Relaxed structures: BaAl2Se2Te2

In BaAl2Se2Te2, a fraction x of the Ba atoms was replaced by Ca. Every composition used one cell of 14 atoms with 2 of these sites, and the atoms and the lattice relaxed.

BaAl2Se2Te2 (Cccm), relaxed in PBEsol (VASP):
{"group": "Cccm", "cell": {"a": 6.475, "b": 11.531, "c": 11.764}, "sites": [["Al", "8l", 0.0162, 0.2539, 0.5], ["Ba", "4a", 0, 0, 0.25], ["Se", "8k", 0.25, 0.25, 0.3403], ["Te", "8l", 0.2471, 0.0774, 0]]}

BaAl2Se2Te2 (Cccm), relaxed in mBEEF (VASP):
{"group": "Cccm", "cell": {"a": 6.532, "b": 12.055, "c": 12.074}, "sites": [["Al", "8l", 0.0167, 0.2549, 0.5], ["Ba", "4a", 0, 0, 0.25], ["Se", "8k", 0.25, 0.25, 0.3475], ["Te", "8l", 0.2435, 0.0872, 0]]}

BaAl2Se2Te2 (Cccm), relaxed in LDA (SIESTA):
{"group": "Cccm", "cell": {"a": 6.45, "b": 11.321, "c": 11.591}, "sites": [["Al", "8l", 0.0152, 0.2548, 0.5], ["Ba", "4a", 0, 0, 0.25], ["Se", "8k", 0.25, 0.25, 0.338], ["Te", "8l", 0.2475, 0.0751, 0]]}

BaCaAl4Se4Te4 (C222), relaxed in PBEsol (VASP):
{"group": "C222", "cell": {"a": 6.472, "b": 11.319, "c": 11.306}, "sites": [["Al", "8l", 0.0167, 0.2556, 0.2611], ["Ba", "2a", 0, 0, 0], ["Ca", "2d", 0, 0, 0.5], ["Se", "4k", 0.25, 0.25, 0.0938], ["Se", "4k", 0.25, 0.25, 0.4259], ["Te", "8l", 0.2436, 0.074, 0.7369]]}

BaCaAl4Se4Te4 (C222), relaxed in mBEEF (VASP):
{"group": "C222", "cell": {"a": 6.522, "b": 11.77, "c": 11.614}, "sites": [["Al", "8l", 0.0169, 0.2566, 0.2612], ["Ba", "2a", 0, 0, 0], ["Ca", "2d", 0, 0, 0.5], ["Se", "4k", 0.25, 0.25, 0.1015], ["Se", "4k", 0.25, 0.25, 0.4182], ["Te", "8l", 0.2398, 0.083, 0.7367]]}

BaCaAl4Se4Te4 (C222), relaxed in LDA (SIESTA):
{"group": "C222", "cell": {"a": 6.449, "b": 11.13, "c": 11.123}, "sites": [["Al", "8l", 0.0156, 0.2565, 0.2613], ["Ba", "2a", 0, 0, 0], ["Ca", "2d", 0, 0, 0.5], ["Se", "4k", 0.25, 0.25, 0.0916], ["Se", "4k", 0.25, 0.25, 0.4287], ["Te", "8l", 0.2438, 0.072, 0.7363]]}

CaAl2Se2Te2 (Cccm), unstable to distortion according to a learned potential, relaxed in PBEsol (VASP):
{"group": "Cccm", "cell": {"a": 6.475, "b": 11.127, "c": 10.789}, "sites": [["Al", "8l", 0.0174, 0.2573, 0.5], ["Ca", "4a", 0, 0, 0.25], ["Se", "8k", 0.25, 0.25, 0.326], ["Te", "8l", 0.2407, 0.0713, 0]]}

CaAl2Se2Te2 (Cccm), unstable to distortion according to a learned potential, relaxed in r2SCAN (VASP):
{"group": "Cccm", "cell": {"a": 6.515, "b": 11.439, "c": 10.952}, "sites": [["Al", "8l", 0.0173, 0.2573, 0.5], ["Ca", "4a", 0, 0, 0.25], ["Se", "8k", 0.25, 0.25, 0.3308], ["Te", "8l", 0.2398, 0.0771, 0]]}

CaAl2Se2Te2 (Cccm), unstable to distortion according to a learned potential, relaxed in mBEEF (VASP):
{"group": "Cccm", "cell": {"a": 6.519, "b": 11.502, "c": 11.093}, "sites": [["Al", "8l", 0.0175, 0.2583, 0.5], ["Ca", "4a", 0, 0, 0.25], ["Se", "8k", 0.25, 0.25, 0.3343], ["Te", "8l", 0.2368, 0.0794, 0]]}

CaAl2Se2Te2 (Cccm), unstable to distortion according to a learned potential, relaxed in LDA (SIESTA):
{"group": "Cccm", "cell": {"a": 6.454, "b": 10.941, "c": 10.603}, "sites": [["Al", "8l", 0.0164, 0.2582, 0.5], ["Ca", "4a", 0, 0, 0.25], ["Se", "8k", 0.25, 0.25, 0.3233], ["Te", "8l", 0.2406, 0.0693, 0]]}
